Relaxed surfaces of Ti2CO (I41/amd)

Miller indices refer to the conventional cell with roughly a = 4.3 Å, c = 8.8 Å. A slab's termination, or an adsorbate's site, needn't be the most stable one. Unless it was free, the lattice is the bulk crystal's, which may come from another functional.

A (100) slab with CO added as an adsorbate (C17O17Ti32), relaxed in RPBE with the first 32 atoms held:
66
Lattice="8.6281 0 0 0 8.8707 0 0 0 21.171" pbc="T T F"
C 3.236 1.1 6.04
C 7.55 1.1 6.04
C 1.079 7.771 6.04
C 5.393 7.771 6.04
O 1.079 3.363 6.051
O 5.393 3.363 6.051
O 3.236 5.508 6.051
O 7.55 5.508 6.051
Ti 1.079 0.981 6.234
Ti 5.393 0.981 6.234
Ti 3.236 3.158 6.2
Ti 7.55 3.158 6.2
Ti 1.079 5.713 6.2
Ti 5.393 5.713 6.2
Ti 3.236 7.889 6.234
Ti 7.55 7.889 6.234
C 3.236 3.319 8.234
C 7.55 3.319 8.234
Ti 1.079 3.449 8.202
Ti 5.393 3.449 8.202
Ti 3.236 5.422 8.202
Ti 7.55 5.422 8.202
C 1.079 5.552 8.234
C 5.393 5.552 8.234
O 1.079 1.083 8.271
O 5.393 1.083 8.271
Ti 3.236 1.225 8.303
Ti 7.55 1.225 8.303
Ti 1.079 7.646 8.303
Ti 5.393 7.646 8.303
O 3.236 7.787 8.271
O 7.55 7.787 8.271
C 3.236 1.117 10.437
C 7.55 1.102 10.434
Ti 3.235 3.208 10.369
Ti 7.549 3.175 10.393
O 1.074 3.347 10.409
O 5.397 3.347 10.409
O 3.235 5.515 10.399
O 7.549 5.527 10.397
Ti 1.079 5.66 10.365
Ti 5.392 5.66 10.365
C 1.077 7.757 10.44
C 5.394 7.757 10.44
Ti 1.062 0.989 10.508
Ti 5.409 0.989 10.508
Ti 3.235 7.89 10.463
Ti 7.549 7.904 10.473
Ti 3.235 5.425 12.435
Ti 7.549 5.429 12.431
Ti 3.235 1.286 12.471
Ti 1.08 3.463 12.45
Ti 5.391 3.463 12.45
Ti 1.081 7.59 12.472
Ti 5.39 7.59 12.472
O 1.14 1.06 12.6
O 5.331 1.059 12.6
Ti 7.549 1.29 12.594
C 3.235 3.341 12.63
C 7.55 3.37 12.625
C 1.081 5.537 12.626
C 5.39 5.537 12.626
O 7.549 7.745 12.586
O 3.235 7.776 12.61
C 7.547 1.582 14.719
O 7.544 1.857 15.848

A (100) slab with CO added as an adsorbate (C17O17Ti32), relaxed in RPBE with the first 32 atoms held:
66
Lattice="8.6281 0 0 0 8.8707 0 0 0 21.171" pbc="T T F"
C 3.236 1.1 6.04
C 7.55 1.1 6.04
C 1.079 7.771 6.04
C 5.393 7.771 6.04
O 1.079 3.363 6.051
O 5.393 3.363 6.051
O 3.236 5.508 6.051
O 7.55 5.508 6.051
Ti 1.079 0.981 6.234
Ti 5.393 0.981 6.234
Ti 3.236 3.158 6.2
Ti 7.55 3.158 6.2
Ti 1.079 5.713 6.2
Ti 5.393 5.713 6.2
Ti 3.236 7.889 6.234
Ti 7.55 7.889 6.234
C 3.236 3.319 8.234
C 7.55 3.319 8.234
Ti 1.079 3.449 8.202
Ti 5.393 3.449 8.202
Ti 3.236 5.422 8.202
Ti 7.55 5.422 8.202
C 1.079 5.552 8.234
C 5.393 5.552 8.234
O 1.079 1.083 8.271
O 5.393 1.083 8.271
Ti 3.236 1.225 8.303
Ti 7.55 1.225 8.303
Ti 1.079 7.646 8.303
Ti 5.393 7.646 8.303
O 3.236 7.787 8.271
O 7.55 7.787 8.271
C 3.234 1.118 10.437
C 7.551 1.118 10.437
Ti 3.186 3.212 10.375
Ti 7.6 3.212 10.376
O 1.078 3.307 10.373
O 5.393 3.363 10.395
O 3.236 5.515 10.402
O 7.549 5.514 10.402
Ti 1.078 5.65 10.386
Ti 5.393 5.659 10.368
C 1.078 7.749 10.437
C 5.393 7.759 10.435
Ti 1.079 0.988 10.477
Ti 5.392 0.987 10.455
Ti 3.234 7.888 10.466
Ti 7.55 7.888 10.466
Ti 5.393 3.457 12.421
Ti 3.245 5.424 12.439
Ti 7.541 5.422 12.441
Ti 3.249 1.278 12.47
Ti 7.535 1.278 12.47
Ti 1.078 7.602 12.472
Ti 5.393 7.595 12.468
O 1.078 1.067 12.593
O 5.392 1.084 12.613
C 3.257 3.335 12.609
C 7.528 3.336 12.61
Ti 1.078 3.459 12.607
C 5.393 5.538 12.627
C 1.078 5.564 12.646
O 3.238 7.803 12.614
O 7.547 7.804 12.614
C 1.081 3.661 14.722
O 1.086 3.865 15.865
